Relaxed structures: Tl2Cu2SnSe4

Films of Tl2Cu2SnSe4 with (110) faces were cut to different thicknesses. Each has the bulk's composition, and bare surfaces. Indices refer to the conventional cell of the ordered crystal (Fmm2). The in-plane lattice was held at the bulk's, and all atoms relaxed.

Tl2Cu2SnSe4 (Fmm2), relaxed in PBEsol:
{"group": "Fmm2", "cell": {"a": 11.041, "b": 11.551, "c": 6.686}, "sites": [["Cu", "8d", 0.1177, 0, 0.1006], ["Se", "8c", 0, 0.1634, 0.2558], ["Se", "8d", 0.1825, 0, 0.7602], ["Sn", "4a", 0, 0, 0.5221], ["Tl", "8b", 0.25, 0.25, 0.0063]]}

The (110) surface of Tl2Cu2SnSe4 (Fmm2), 4.0 Å film, relaxed in HSE06:
9
Lattice="8.1888 0 0 0 6.8311 0 0 0 15.9139" pbc="T T F"
Se 5.629 1.732 6.395
Se 2.658 5.434 6.819
Cu 5.516 3.631 7.693
Tl 0.184 0.305 7.957
Sn 4.279 0.26 7.957
Tl 0.184 3.581 7.957
Cu 3.041 3.631 8.221
Se 5.899 5.434 9.095
Se 2.928 1.732 9.518

The (110) surface of Tl2Cu2SnSe4 (Fmm2), 4.0 Å film, relaxed in PBEsol:
9
Lattice="7.9894 0 0 0 6.6856 0 0 0 15.9139" pbc="T T F"
Se 5.539 1.747 6.411
Se 2.6 5.307 6.715
Cu 5.391 3.547 7.793
Tl 0.18 0.266 7.957
Sn 4.175 0.251 7.957
Tl 0.18 3.474 7.957
Cu 2.958 3.547 8.121
Se 5.749 5.307 9.199
Se 2.81 1.747 9.503

The (110) surface of Tl2Cu2SnSe4 (Fmm2), 4.0 Å film, relaxed in r2SCAN:
9
Lattice="8.1473 0 0 0 6.7933 0 0 0 15.9139" pbc="T T F"
Se 5.656 1.771 6.474
Se 2.694 5.404 6.696
Cu 5.495 3.596 7.846
Sn 4.257 0.233 7.957
Tl 0.183 0.261 7.957
Tl 0.183 3.561 7.957
Cu 3.019 3.596 8.068
Se 5.82 5.404 9.218
Se 2.858 1.771 9.44

The (110) surface of Tl2Cu2SnSe4 (Fmm2), 8.0 Å film, relaxed in HSE06:
18
Lattice="8.1888 0 0 0 6.8311 0 0 0 19.9045" pbc="T T F"
Se 5.686 1.83 6.404
Se 3.003 5.296 6.594
Cu 4.787 3.804 7.355
Sn 4.355 0.238 7.826
Tl 7.811 3.33 7.926
Tl 0.331 6.786 8.269
Cu 2.569 4.11 8.634
Se 5.709 5.387 9.221
Se 2.897 1.789 9.288
Se 1.751 5.204 10.617
Se 7.128 1.972 10.684
Cu 2.078 0.695 11.27
Tl 4.316 3.37 11.636
Tl 5.025 6.745 11.979
Sn 0.292 3.654 12.078
Cu 8.049 0.388 12.55
Se 1.644 1.881 13.311
Se 7.151 5.246 13.5

The (110) surface of Tl2Cu2SnSe4 (Fmm2), 8.0 Å film, relaxed in PBEsol:
18
Lattice="7.9894 0 0 0 6.6856 0 0 0 19.9045" pbc="T T F"
Se 5.61 1.846 6.46
Se 3.024 5.095 6.598
Cu 4.796 3.724 7.591
Sn 4.303 0.218 7.886
Tl 7.746 3.306 7.931
Tl 0.345 6.648 8.226
Cu 2.492 4.04 8.626
Se 2.787 1.781 9.315
Se 5.64 5.219 9.338
Se 6.883 1.876 10.566
Se 1.747 5.124 10.589
Cu 2.043 0.697 11.279
Tl 4.189 3.305 11.679
Sn 0.231 3.561 12.019
Tl 4.778 6.649 11.973
Cu 7.727 0.382 12.314
Se 1.51 1.752 13.307
Se 6.913 5.188 13.445

The (110) surface of Tl2Cu2SnSe4 (Fmm2), 8.0 Å film, relaxed in r2SCAN:
18
Lattice="8.1473 0 0 0 6.7933 0 0 0 19.9045" pbc="T T F"
Se 5.634 1.872 6.424
Se 3.042 5.197 6.616
Cu 4.869 3.795 7.547
Sn 4.347 0.233 7.846
Tl 7.843 3.335 7.885
Tl 0.335 6.77 8.218
Cu 2.575 4.052 8.636
Se 2.873 1.782 9.329
Se 5.726 5.353 9.264
Se 7.045 1.957 10.64
Se 1.751 5.178 10.575
Cu 2.049 0.655 11.268
Tl 4.289 3.374 11.686
Tl 4.928 6.732 12.019
Sn 0.277 3.63 12.059
Cu 7.902 0.399 12.358
Se 1.581 1.8 13.289
Se 7.137 5.269 13.481

The (110) surface of Tl2Cu2SnSe4 (Fmm2), 12.0 Å film, relaxed in HSE06:
27
Lattice="8.1888 0 0 0 6.8311 0 0 0 23.8951" pbc="T T F"
Se 5.602 1.84 6.404
Se 3.007 5.255 6.61
Cu 4.88 3.831 7.49
Sn 4.322 0.227 7.855
Tl 7.803 3.266 7.881
Tl 0.332 6.715 7.938
Cu 2.529 4.004 8.593
Se 5.786 5.408 9.177
Se 2.908 1.759 9.395
Se 7.22 1.894 10.627
Se 1.815 5.204 10.576
Cu 1.169 0.691 10.821
Tl 4.463 0.098 11.948
Tl 4.463 3.541 11.948
Sn 0.369 3.636 11.948
Cu 7.757 0.691 13.074
Se 1.706 1.894 13.268
Se 7.111 5.204 13.319
Se 6.018 1.759 14.5
Se 3.14 5.408 14.718
Cu 6.397 4.004 15.302
Sn 4.604 0.227 16.041
Tl 1.123 3.266 16.014
Tl 0.405 6.715 15.957
Cu 4.046 3.831 16.405
Se 5.919 5.255 17.285
Se 3.324 1.84 17.491

The (110) surface of Tl2Cu2SnSe4 (Fmm2), 12.0 Å film, relaxed in PBEsol:
27
Lattice="7.9894 0 0 0 6.6856 0 0 0 23.8951" pbc="T T F"
Se 5.503 1.845 6.484
Se 3 5.075 6.652
Cu 4.803 3.738 7.673
Sn 4.252 0.215 7.957
Tl 7.69 3.21 7.964
Tl 0.337 6.58 8.058
Cu 2.397 3.941 8.611
Se 5.701 5.241 9.332
Se 2.82 1.783 9.488
Se 6.987 1.773 10.616
Se 1.832 5.13 10.592
Cu 1.143 0.695 10.884
Tl 4.354 0.131 11.948
Sn 0.36 3.529 11.948
Tl 4.354 3.491 11.948
Cu 7.566 0.695 13.011
Se 1.722 1.773 13.279
Se 6.876 5.13 13.303
Se 5.889 1.783 14.407
Se 3.008 5.241 14.563
Cu 6.311 3.941 15.284
Tl 0.382 6.58 15.837
Sn 4.457 0.215 15.938
Tl 1.018 3.21 15.932
Cu 3.906 3.738 16.222
Se 5.709 5.075 17.243
Se 3.206 1.845 17.411

The (110) surface of Tl2Cu2SnSe4 (Fmm2), 12.0 Å film, relaxed in r2SCAN:
27
Lattice="8.1473 0 0 0 6.7933 0 0 0 23.8951" pbc="T T F"
Se 5.544 1.862 6.429
Se 3.011 5.172 6.64
Cu 4.882 3.8 7.594
Sn 4.288 0.226 7.884
Tl 7.802 3.276 7.88
Tl 0.293 6.703 7.943
Cu 2.512 3.968 8.612
Se 5.768 5.364 9.223
Se 2.853 1.765 9.436
Se 7.164 1.861 10.611
Se 1.812 5.191 10.565
Cu 1.104 0.663 10.792
Tl 4.44 0.126 11.948
Tl 4.44 3.55 11.948
Sn 0.367 3.603 11.948
Cu 7.777 0.663 13.103
Se 1.717 1.861 13.284
Se 7.069 5.191 13.33
Se 6.028 1.765 14.459
Se 3.113 5.364 14.672
Cu 6.369 3.968 15.283
Sn 4.592 0.226 16.011
Tl 1.079 3.276 16.016
Tl 0.441 6.703 15.952
Cu 3.999 3.8 16.301
Se 5.87 5.172 17.256
Se 3.337 1.862 17.466

The (110) surface of Tl2Cu2SnSe4 (Fmm2), 16.0 Å film, relaxed in HSE06:
36
Lattice="8.1888 0 0 0 6.8311 0 0 0 27.8857" pbc="T T F"
Se 5.524 1.846 6.263
Se 2.921 5.262 6.465
Cu 4.775 3.839 7.327
Sn 4.234 0.237 7.705
Tl 7.725 3.286 7.714
Tl 0.282 6.731 7.878
Cu 2.396 4.005 8.437
Se 5.699 5.416 9.029
Se 2.771 1.74 9.222
Se 7.159 1.914 10.43
Se 1.699 5.201 10.454
Cu 1.157 0.705 10.899
Tl 4.39 3.534 11.27
Sn 0.296 3.584 11.827
Tl 4.608 0.103 12.033
Se 1.697 1.866 13.117
Cu 7.938 0.518 13.361
Se 7.132 5.107 13.365
Se 6.073 1.691 14.52
Cu 5.267 3.933 14.525
Se 3.319 5.281 14.769
Tl 0.408 3.518 15.852
Sn 4.72 0.168 16.058
Tl 0.625 0.119 16.615
Cu 3.859 4.121 16.987
Se 3.317 1.786 17.432
Se 6.045 5.329 17.455
Se 2.245 5.156 18.664
Se 7.506 2.001 18.857
Cu 2.62 0.59 19.449
Tl 4.734 3.315 20.007
Sn 0.782 3.653 20.181
Tl 5.48 6.702 20.171
Cu 0.24 0.423 20.559
Se 2.095 1.847 21.421
Se 7.681 5.261 21.623

The (110) surface of Tl2Cu2SnSe4 (Fmm2), 16.0 Å film, relaxed in PBEsol:
36
Lattice="7.9894 0 0 0 6.6856 0 0 0 27.8857" pbc="T T F"
Se 5.506 1.836 6.479
Se 2.999 5.056 6.656
Cu 4.801 3.724 7.677
Sn 4.256 0.201 7.946
Tl 7.69 3.199 7.96
Tl 0.354 6.575 8.092
Cu 2.391 3.929 8.621
Se 5.702 5.234 9.333
Se 2.812 1.758 9.469
Se 6.992 1.75 10.627
Se 1.802 5.113 10.602
Cu 1.199 0.703 10.966
Tl 4.36 3.468 11.777
Tl 4.364 0.111 12.005
Sn 0.344 3.512 11.981
Cu 7.531 0.692 12.975
Se 1.736 1.742 13.258
Se 6.953 5.12 13.431
Se 5.93 1.777 14.455
Se 3.158 5.085 14.627
Cu 5.353 4.035 14.911
Sn 4.55 0.169 15.905
Tl 0.529 3.454 15.88
Tl 0.534 0.126 16.109
Cu 3.695 4.046 16.92
Se 3.092 1.77 17.284
Se 5.891 5.093 17.259
Se 2.082 5.101 18.416
Se 7.181 1.891 18.553
Cu 2.503 0.586 19.265
Tl 4.54 3.232 19.794
Sn 0.637 3.544 19.94
Tl 5.193 6.542 19.926
Cu 0.093 0.381 20.209
Se 1.895 1.713 21.229
Se 7.377 5.179 21.406

The (110) surface of Tl2Cu2SnSe4 (Fmm2), 16.0 Å film, relaxed in r2SCAN:
36
Lattice="8.1473 0 0 0 6.7933 0 0 0 27.8857" pbc="T T F"
Se 5.489 1.867 6.347
Se 2.952 5.17 6.567
Cu 4.813 3.804 7.508
Sn 4.231 0.232 7.796
Tl 7.749 3.291 7.774
Tl 0.272 6.719 7.928
Cu 2.426 3.963 8.537
Se 5.714 5.373 9.137
Se 2.757 1.739 9.335
Se 7.125 1.876 10.485
Se 1.717 5.192 10.503
Cu 1.109 0.69 10.929
Tl 4.396 3.527 11.458
Sn 0.312 3.564 11.886
Tl 4.513 0.114 11.999
Se 1.713 1.815 13.17
Cu 7.873 0.54 13.306
Se 7.085 5.114 13.404
Se 6.053 1.717 14.482
Cu 5.265 3.937 14.58
Se 3.277 5.211 14.715
Tl 0.477 3.511 15.886
Sn 4.679 0.167 16
Tl 0.595 0.13 16.428
Cu 3.881 4.087 16.956
Se 3.273 1.795 17.382
Se 6.012 5.273 17.4
Se 2.233 5.136 18.55
Se 7.424 1.976 18.749
Cu 2.564 0.566 19.349
Tl 4.719 3.322 19.957
Sn 0.76 3.629 20.09
Tl 5.389 6.687 20.112
Cu 0.178 0.408 20.378
Se 2.039 1.773 21.319
Se 7.649 5.263 21.539
